Relaxed point defects in ZnH2C4O4 (C2/c)

Each is one defect in a periodic cell, named by the atoms that it adds and removes. Nearby atoms may have rearranged, and its site needn't be the most stable one. Unless it was free, the lattice is the bulk crystal's, which may come from another functional.

V in place of one C atom (C31H16O32VZn8, charge +2, atomic moments summing to 1.1 μB), loosely relaxed in r2SCAN:
88
Lattice="8.2414 -5.2958 -0.0401 8.2414 5.2958 -0.0401 -2.8073 0 10.9984" pbc="T T T"
C 10.537 -3.412 0.097
C 13.886 -1.399 0.246
H 12.953 -0.844 0.257
H 1.267 -0.389 0.413
H 3.109 1.234 0.439
C 9.843 1.433 0.38
C 5.955 -1.44 0.512
H 9.001 2.105 0.489
H 5.189 -0.738 0.826
V 9.215 -2.252 0.88
O 10.694 -0.71 1.062
C 9.757 0.189 1.105
O 6.898 2.15 1.243
C 5.793 2.765 1.216
O 7.436 -3.143 1.346
C 6.225 -2.568 1.399
O 2.83 -1.184 1.381
C 1.677 -0.671 1.389
O 8.652 -0.191 1.635
O 4.822 2.422 1.978
O 5.371 -2.987 2.206
O 0.99 -0.475 2.439
Zn 11.725 -1.692 2.588
Zn 7.368 0.966 2.695
Zn 7.684 -4.698 2.769
O 9.892 -2.516 2.861
Zn 3.653 -2.082 2.918
O 14.339 -0.333 3.254
O 6.064 -0.271 3.357
O 10.367 2.122 3.44
O 12.231 -0.476 3.949
C 9.146 -2.516 3.952
C 13.395 0.039 4.027
O 8.227 -3.349 4.098
O 8.252 1.891 4.11
C 5.151 -0.072 4.227
C 9.378 2.478 4.165
O 4.16 -0.861 4.327
C 9.389 -1.466 4.95
H 10.295 -0.873 4.88
C 5.354 -4.2 5.074
H 6.338 -3.755 5.148
C 5.229 1.09 5.135
H 6.15 1.663 5.137
C 9.491 3.613 5.11
H 2.213 -1.195 5.235
H 11.611 1.06 5.743
H 7.47 3.576 5.721
C 12.592 1.514 5.814
C 8.436 4.065 5.799
H 7.531 -1.762 5.925
C 8.448 -1.185 5.862
H 3.274 0.876 5.918
C 4.197 1.447 5.91
C 0.28 -0.06 6.744
O 9.673 0.632 6.732
C 4.517 -2.686 6.838
C 8.611 -0.053 6.815
O 1.38 0.576 6.781
C 4.287 2.627 6.813
O 5.357 3.308 6.753
O 5.665 -2.151 6.939
O -0.728 0.299 7.427
O 3.517 -2.306 7.524
O 3.32 2.918 7.588
O 7.698 0.201 7.667
Zn 10.244 1.921 8.078
Zn 6.057 4.535 8.073
Zn 6.134 -0.787 8.227
Zn 1.867 1.772 8.229
O 12.894 0.405 8.721
O 8.809 3.053 8.709
O 4.626 0.299 8.804
O 8.554 -2.557 8.924
C 3.637 -0.057 9.524
C 11.934 0.11 9.5
C 7.859 2.789 9.503
O 6.776 3.447 9.539
O 2.562 0.593 9.628
O 10.868 0.797 9.564
C 7.755 -2.659 9.876
O 6.672 -1.832 9.913
H 4.471 -2.04 9.974
C 3.787 -1.285 10.346
H 8.802 0.952 10.297
C 12.061 -1.054 10.407
C 7.972 1.636 10.441
H 4.741 3.67 10.406

Co in place of one C atom (C31CoH16O32Zn8, charge -1, atomic moments summing to 1.6 μB), loosely relaxed in r2SCAN:
88
Lattice="8.2414 -5.2958 -0.0401 8.2414 5.2958 -0.0401 -2.8073 0 10.9984" pbc="T T T"
H 12.9 -1.023 0.215
C 13.864 -1.515 0.264
C 9.792 1.247 0.315
H 8.846 1.773 0.312
C 5.699 -1.606 0.374
H 4.754 -1.075 0.428
O 6.981 -3.418 1.211
O 11.02 -0.543 1.231
C 9.91 0.09 1.214
O 6.835 1.984 1.25
Co 10.151 -3.529 1.344
C 5.894 -2.76 1.28
C 5.77 2.669 1.27
O 2.872 -0.704 1.595
C 1.813 -0.004 1.74
O 8.916 -0.274 1.92
O 4.971 -3.074 2.105
O 4.822 2.434 2.095
O 0.714 -0.533 2.169
Zn 7.609 -4.554 2.695
Zn 11.723 -1.608 2.712
Zn 7.493 0.809 2.679
Zn 3.534 -2.013 2.861
O 10.16 -2.748 3.125
O 6.057 -0.315 3.33
O 14.36 -0.287 3.387
O 10.267 2.21 3.425
O 8.177 -3.279 4.04
C 9.208 -2.523 4.031
O 8.136 2.017 4.059
C 9.269 2.583 4.124
O 12.294 -0.524 4.171
C 5.158 -0.092 4.207
C 13.424 0.071 4.169
O 4.134 -0.841 4.312
C 9.363 -1.446 4.944
H 10.278 -0.871 4.898
C 1.169 -1.575 5.103
C 5.277 1.062 5.119
H 6.203 1.624 5.091
C 5.351 -4.109 5.151
H 6.311 -3.608 5.163
H 2.143 -1.104 5.168
H 7.417 3.691 5.734
C 8.387 4.171 5.794
C 4.338 -3.723 5.94
H 7.471 -1.648 5.922
C 8.396 -1.089 5.861
H 11.626 1.058 5.867
C 4.272 1.431 5.928
H 3.346 0.871 5.961
C 8.559 0.032 6.746
O 9.643 0.729 6.675
C 0.267 0.015 6.771
O 1.373 0.632 6.825
C 4.382 2.601 6.828
O 5.452 3.291 6.766
C 4.459 -2.595 6.885
O 5.561 -1.968 6.917
O -0.736 0.35 7.478
O 3.464 -2.281 7.62
O 7.649 0.367 7.603
O 3.432 2.89 7.622
Zn 10.212 1.87 8.116
Zn 6.081 4.529 8.132
Zn 6.227 -0.726 8.283
Zn 1.926 1.822 8.292
O 12.862 0.33 8.758
O 8.795 3.044 8.773
O 4.693 0.324 8.919
O 8.792 -2.359 9.004
C 11.909 0.03 9.549
C 3.708 -0.037 9.641
O 2.596 0.572 9.645
O 10.817 0.675 9.563
C 7.838 2.75 9.56
O 6.739 3.389 9.57
C 7.756 -2.697 9.679
O 6.751 -1.896 9.734
H 6.716 -4.45 10.143
C 7.642 -3.941 10.44
H 0.258 0.695 10.358
H 4.804 -1.74 10.505
C 3.859 -1.208 10.541
C 12.068 -1.1 10.495
H 8.925 1.092 10.506
C 7.984 1.627 10.506
H 4.796 3.712 10.57

Co in place of one C atom (C31CoH16O32Zn8, charge +1, atomic moments summing to 2 μB), loosely relaxed in r2SCAN:
88
Lattice="8.2414 -5.2958 -0.0401 8.2414 5.2958 -0.0401 -2.8073 0 10.9984" pbc="T T T"
H 12.987 -1.179 0.23
C 5.652 -1.414 0.315
H 4.698 -0.902 0.345
C 9.853 0.907 0.396
C 5.72 3.648 0.354
H 8.962 1.522 0.465
O 6.967 -3.172 1.203
C 5.847 -2.563 1.216
O 10.828 -1.164 1.161
C 9.855 -0.292 1.242
Co 10.241 -3.186 1.256
O 6.927 1.848 1.294
C 5.871 2.538 1.313
O 2.826 -0.413 1.598
C 1.738 0.196 1.679
O 4.894 -2.936 1.982
O 8.89 -0.514 2.024
O 0.632 -0.267 2.06
O 4.931 2.299 2.158
Zn 7.413 -4.404 2.619
Zn 3.475 -1.894 2.781
Zn 11.943 -1.732 2.819
Zn 7.519 0.702 2.761
O 10.247 -2.816 3.245
O 10.185 2.323 3.245
O 14.251 -0.197 3.328
O 6.084 -0.395 3.443
O 8.178 -3.206 3.997
C 9.261 -2.584 4.073
O 12.195 -0.406 4.122
C 13.331 0.18 4.12
O 8.195 1.886 4.14
C 9.259 2.577 4.085
O 4.031 -0.721 4.226
C 5.122 -0.072 4.213
C 9.4 3.709 5.03
C 5.283 -4.002 5.093
H 6.247 -3.508 5.104
C 9.452 -1.54 5.093
H 2.098 -1.045 5.063
C 5.258 1.08 5.132
H 10.436 -1.099 5.19
H 6.223 1.571 5.179
H 7.435 -1.498 5.727
C 8.429 -1.074 5.819
H 3.271 1.001 5.839
H 11.572 1.156 5.835
C 8.41 4.081 5.847
C 4.283 -3.621 5.892
C 4.231 1.503 5.878
H 7.469 3.541 5.868
O 1.339 0.667 6.731
C 4.44 -2.504 6.85
O 5.488 -1.797 6.762
C 0.302 -0.064 6.815
C 8.594 0.054 6.776
O 9.734 0.608 6.832
C 4.365 2.642 6.823
O 5.491 3.229 6.863
O 7.603 0.438 7.473
O 3.371 2.994 7.531
O 3.527 -2.291 7.709
O -0.623 0.172 7.653
Zn 6.072 -0.557 8.152
Zn 1.865 1.906 8.169
Zn 10.364 1.793 8.256
Zn 6.211 4.318 8.299
O 8.673 -2.265 8.778
O 4.572 0.494 8.794
O 13.035 0.215 8.889
O 8.894 2.835 8.979
C 7.671 -2.524 9.52
O 6.662 -1.746 9.568
C 12.057 -0.075 9.649
C 3.625 0.147 9.574
O 10.967 0.572 9.649
O 2.513 0.756 9.611
C 7.912 2.467 9.691
O 6.81 3.098 9.712
H 6.645 -4.237 10.172
H 0.209 0.89 10.322
C 7.599 -3.732 10.377
H 4.763 -1.526 10.445
C 3.813 -1.006 10.487
H 8.937 0.668 10.453
C 8.028 1.252 10.553
C 3.95 4.086 10.635
H 4.919 3.606 10.715

Co in place of one C atom (C31CoH16O32Zn8, charge +3, atomic moments summing to 2.1 μB), loosely relaxed in r2SCAN:
88
Lattice="8.2414 -5.2958 -0.0401 8.2414 5.2958 -0.0401 -2.8073 0 10.9984" pbc="T T T"
H 4.562 -1.022 0.106
C 5.521 -1.518 0.183
C 2.785 1.442 0.224
H 7.268 -3.261 0.341
C 9.931 1.167 0.431
H 3.851 1.402 0.425
C 5.851 3.72 0.428
H 13.205 -0.963 0.508
H 9.026 1.759 0.498
C 1.988 0.404 0.934
O 6.698 -3.403 1.125
C 5.586 -2.634 1.108
Co 9.877 -2.48 1.206
O 2.446 -0.706 1.223
C 9.982 -0.057 1.216
O 7.035 1.829 1.235
O 9.077 -4.409 1.3
O 11.041 -0.799 1.25
C 6.015 2.569 1.333
O 8.906 -0.552 1.746
O 4.706 -2.946 1.912
O 5.096 2.318 2.198
Zn 7.692 -4.483 2.72
Zn 3.212 -1.886 2.672
Zn 7.483 0.586 2.687
Zn 12.099 -1.752 2.891
O 10.327 -2.656 3.18
O 10.059 2.214 3.156
O 5.986 -0.478 3.3
O 14.441 -0.161 3.312
O 8.28 -3.111 3.947
C 9.363 -2.479 4.048
O 3.863 -0.641 3.957
C 5.014 -0.103 4.034
C 13.529 0.181 4.149
C 9.178 2.406 4.065
O 12.425 -0.449 4.191
O 8.159 1.657 4.162
C 5.176 0.988 5.027
C 9.331 3.538 5.003
C 5.453 -4.004 5.131
H 6.376 -3.439 5.116
C 9.537 -1.486 5.109
H 2.05 -1.251 5.074
H 6.148 1.467 5.094
H 10.509 -1.019 5.21
H 3.185 0.891 5.721
H 7.352 3.479 5.739
H 7.521 -1.529 5.769
C 4.148 1.386 5.792
C 8.315 3.981 5.753
C 8.504 -1.08 5.862
C 4.463 -3.706 5.98
H 11.789 1.007 5.955
O 1.284 0.537 6.643
C 0.213 -0.149 6.703
C 4.278 2.505 6.767
O 5.403 3.088 6.816
C 4.577 -2.587 6.936
O 5.657 -1.909 6.886
C 8.691 0.002 6.866
O 9.789 0.622 6.855
O -0.73 0.147 7.492
O 3.281 2.851 7.48
O 3.636 -2.312 7.739
O 7.763 0.278 7.704
Zn 6.053 -0.465 8.042
Zn 1.797 1.735 8.08
Zn 6.102 4.312 8.136
Zn 10.399 1.84 8.258
O 12.962 0.214 8.76
O 4.645 0.464 8.897
O 8.918 2.938 8.869
O 8.447 -2.807 8.99
C 12.027 -0.095 9.561
C 3.637 0.098 9.586
O 2.526 0.69 9.576
C 7.931 2.599 9.593
O 6.814 3.192 9.572
O 10.974 0.61 9.681
C 7.785 -3.021 10.014
O 6.698 -2.364 10.321
H 8.97 0.836 10.443
H 4.829 3.406 10.351
H 4.752 -1.533 10.512
C 3.769 -1.078 10.483
C 8.078 1.449 10.531
C 3.941 4.016 10.482

Co in place of one C atom (C31CoH16O32Zn8, atomic moments summing to 1 μB), loosely relaxed in r2SCAN:
88
Lattice="8.2414 -5.2958 -0.0401 8.2414 5.2958 -0.0401 -2.8073 0 10.9984" pbc="T T T"
H 12.988 -1.193 0.237
C 5.65 -1.43 0.329
H 4.698 -0.91 0.361
C 9.837 0.915 0.38
H 8.947 1.531 0.45
C 5.73 3.654 0.361
O 10.822 -1.145 1.119
O 6.947 -3.194 1.207
C 5.831 -2.585 1.234
C 9.851 -0.293 1.226
Co 10.251 -3.293 1.33
O 6.957 1.856 1.282
C 5.906 2.557 1.332
O 2.835 -0.492 1.506
C 1.782 0.22 1.67
O 4.877 -2.954 1.998
O 8.888 -0.5 2.02
O 0.69 -0.32 2.103
O 5.001 2.342 2.212
Zn 7.53 -4.409 2.596
Zn 3.421 -1.885 2.723
Zn 11.89 -1.723 2.748
Zn 7.528 0.694 2.762
O 10.27 -2.776 3.277
O 14.301 -0.166 3.302
O 10.202 2.271 3.308
O 6.076 -0.395 3.428
O 8.19 -3.201 4.011
C 9.277 -2.577 4.088
O 12.227 -0.392 4.06
C 13.363 0.196 4.072
O 8.174 1.896 4.148
C 9.255 2.566 4.103
O 4.029 -0.749 4.212
C 5.108 -0.086 4.199
C 9.394 3.713 5.032
C 5.295 -3.991 5.062
H 6.251 -3.481 5.071
C 9.451 -1.534 5.112
H 2.091 -1.041 5.058
C 5.237 1.064 5.125
H 10.432 -1.084 5.208
H 6.2 1.56 5.169
H 7.437 -1.504 5.749
C 8.426 -1.07 5.837
H 3.255 0.986 5.839
H 11.594 1.143 5.814
C 8.406 4.089 5.849
C 4.299 -3.623 5.872
C 4.215 1.487 5.876
H 7.467 3.546 5.868
C 4.441 -2.508 6.833
O 5.485 -1.797 6.757
C 0.286 -0.054 6.815
C 8.586 0.063 6.781
O 9.721 0.632 6.826
O 1.334 0.662 6.768
C 4.347 2.624 6.822
O 5.47 3.22 6.853
O 7.596 0.454 7.477
O 3.357 2.969 7.537
O -0.664 0.201 7.619
O 3.518 -2.289 7.683
Zn 6.096 -0.582 8.173
Zn 1.836 1.911 8.217
Zn 10.356 1.81 8.252
Zn 6.185 4.344 8.28
O 8.688 -2.225 8.833
O 12.982 0.217 8.842
O 4.587 0.472 8.812
O 8.877 2.854 8.971
C 7.679 -2.536 9.57
O 6.654 -1.765 9.584
C 12.033 -0.063 9.639
C 3.638 0.128 9.591
O 2.531 0.746 9.63
O 10.943 0.585 9.66
C 7.887 2.479 9.673
O 6.779 3.099 9.671
H 6.676 -4.239 10.189
H 0.222 0.903 10.32
C 7.615 -3.723 10.42
H 8.915 0.685 10.447
H 4.762 -1.553 10.47
C 3.815 -1.026 10.505
C 8.008 1.271 10.54
C 3.948 4.115 10.639
H 4.927 3.658 10.726

Co in place of one C atom (C31CoH16O32Zn8, charge +2, atomic moments summing to 2.9 μB), loosely relaxed in r2SCAN:
88
Lattice="8.2414 -5.2958 -0.0401 8.2414 5.2958 -0.0401 -2.8073 0 10.9984" pbc="T T T"
H 12.839 -1.151 0.136
C 5.59 -1.423 0.216
H 4.63 -0.922 0.204
C 13.794 -1.642 0.269
C 9.787 0.968 0.402
H 8.972 1.667 0.564
O 10.682 -1.135 1.015
O 6.871 -3.187 1.09
C 5.771 -2.555 1.137
C 9.757 -0.266 1.2
Co 10.799 -2.991 1.334
C 5.643 2.586 1.311
C 1.86 0.309 1.546
O 6.713 2.001 1.548
O 2.941 -0.27 1.632
O 0.683 0.042 1.727
O 4.854 -2.893 1.964
O 8.83 -0.482 2.036
O 4.523 2.312 1.973
Zn 7.361 -4.309 2.546
Zn 3.487 -1.899 2.827
Zn 7.568 0.734 2.819
O 10.095 2.47 3.199
O 14.42 -0.28 3.327
O 10.474 -2.942 3.364
O 6.11 -0.374 3.505
O 8.286 -3.179 3.844
Zn 4.152 2.716 3.863
C 9.381 -2.621 4.036
C 9.203 2.701 4.087
O 4.015 -0.643 4.221
C 5.126 -0.037 4.221
C 13.508 0.009 4.167
O 8.157 1.985 4.176
O 12.547 -0.796 4.402
H 6.163 -3.392 4.868
C 5.3 -4.039 4.985
C 9.507 -1.552 5.039
H 2.03 -0.888 5.004
C 1.116 -1.466 5.066
H 10.462 -1.05 5.138
C 5.25 1.164 5.115
H 6.223 1.653 5.174
H 7.492 -1.634 5.696
C 8.46 -1.152 5.774
C 12.573 1.545 5.823
H 11.712 0.895 5.934
H 3.286 1.022 5.932
C 4.236 1.557 5.928
C 8.409 4.159 5.908
H 7.5 3.575 5.99
O 5.438 -1.824 6.649
C 8.569 -0.009 6.727
O 1.335 0.761 6.749
C 4.415 -2.569 6.756
O 9.683 0.591 6.774
C 0.305 0.022 6.864
C 4.402 2.689 6.914
O 5.547 3.216 6.969
O 7.562 0.336 7.421
O 3.487 -2.353 7.595
O 3.398 3.052 7.586
O -0.602 0.255 7.722
Zn 6.058 -0.691 8.119
Zn 10.311 1.773 8.201
Zn 1.873 1.971 8.2
Zn 6.231 4.41 8.371
O 4.56 0.422 8.687
O 8.68 -2.241 8.858
O 8.828 2.813 8.916
O 13.005 0.23 8.951
O 6.583 -1.932 9.523
C 3.632 0.139 9.515
C 7.674 -2.572 9.562
C 11.989 -0.086 9.646
O 10.892 0.542 9.593
O 2.558 0.812 9.601
C 7.862 2.487 9.668
O 6.811 3.197 9.777
H 6.778 -4.317 10.319
H 8.752 0.572 10.304
H 0.353 0.888 10.334
H 4.735 -1.536 10.445
C 3.788 -1.009 10.436
C 7.719 -3.782 10.458
C 7.918 1.243 10.485
C 3.828 4.063 10.634
H 4.791 3.577 10.75

Co in place of one C atom (C31CoH16O32Zn8, charge -3, atomic moments summing to 2 μB), loosely relaxed in r2SCAN:
88
Lattice="8.2414 -5.2958 -0.0401 8.2414 5.2958 -0.0401 -2.8073 0 10.9984" pbc="T T T"
C 9.829 -4.21 0.336
H 8.898 -3.659 0.345
C 5.679 -1.575 0.363
C 13.837 -1.583 0.409
H 12.872 -1.094 0.401
H 4.742 -1.034 0.379
C 9.787 1.125 0.421
H 8.844 1.655 0.451
O 6.89 -3.399 1.223
C 5.821 -2.695 1.275
O 2.81 -0.681 1.313
O 11.034 -0.683 1.266
C 1.711 -0.018 1.303
C 9.938 -0.014 1.297
O 6.89 1.962 1.335
C 5.783 2.602 1.366
O 4.894 -2.978 2.122
O 8.993 -0.366 2.1
O 0.751 -0.335 2.101
O 4.854 2.275 2.193
Zn 7.547 -4.516 2.678
Zn 11.643 -1.857 2.68
Zn 3.445 -1.842 2.725
Zn 7.598 0.804 2.718
O 10.194 -2.97 3.345
O 14.327 -0.31 3.346
O 10.282 2.284 3.345
O 6.163 -0.348 3.371
O 8.074 -3.174 4.004
C 9.211 -2.609 4.071
O 12.26 -0.656 4.105
O 4.088 -0.615 4.127
C 5.207 -0.014 4.145
C 13.343 0.02 4.089
O 8.232 1.956 4.147
C 9.322 2.629 4.124
C 5.208 -4.113 5.018
H 6.157 -3.597 5.04
C 1.211 -1.501 5.022
C 9.371 -1.502 5.027
H 2.156 -0.977 4.979
H 10.351 -1.045 5.087
C 5.411 1.09 5.102
H 6.373 1.588 5.079
H 7.487 3.697 5.743
H 7.399 -1.556 5.76
C 8.37 -1.08 5.81
C 0.181 -1.047 5.76
H 11.496 1.047 5.776
C 12.442 1.572 5.775
H 3.484 0.988 5.973
C 4.459 1.466 5.961
O 1.665 1.209 6.464
O 5.424 -1.926 6.723
Co 0.159 0.502 6.722
C 4.352 -2.616 6.768
C 8.539 -0.001 6.791
O 9.647 0.626 6.816
C 4.655 2.585 6.908
O 5.77 3.185 6.917
O 6.902 -4.653 7.405
O 3.422 -2.362 7.606
O 7.579 0.287 7.578
O 3.71 2.944 7.686
Zn 6.152 -0.887 8.216
Zn 2.175 1.832 8.193
Zn 10.202 1.838 8.266
Zn 6.103 4.538 8.355
O 8.878 -2.404 8.789
O 4.726 0.259 8.848
O 12.762 0.283 8.859
O 8.748 2.977 8.852
C 7.911 -2.729 9.574
O 6.819 -2.052 9.592
C 3.754 -0.067 9.625
O 2.662 0.604 9.618
C 11.833 -0.036 9.67
O 10.727 0.614 9.692
C 7.82 2.673 9.692
O 6.745 3.371 9.762
H 4.814 -1.737 10.52
C 3.877 -1.195 10.528
H 0.706 0.883 10.497
C -0.219 1.444 10.52
H 8.904 1.001 10.55
C 7.967 1.539 10.58
H 4.742 3.66 10.625
C 3.773 4.144 10.625
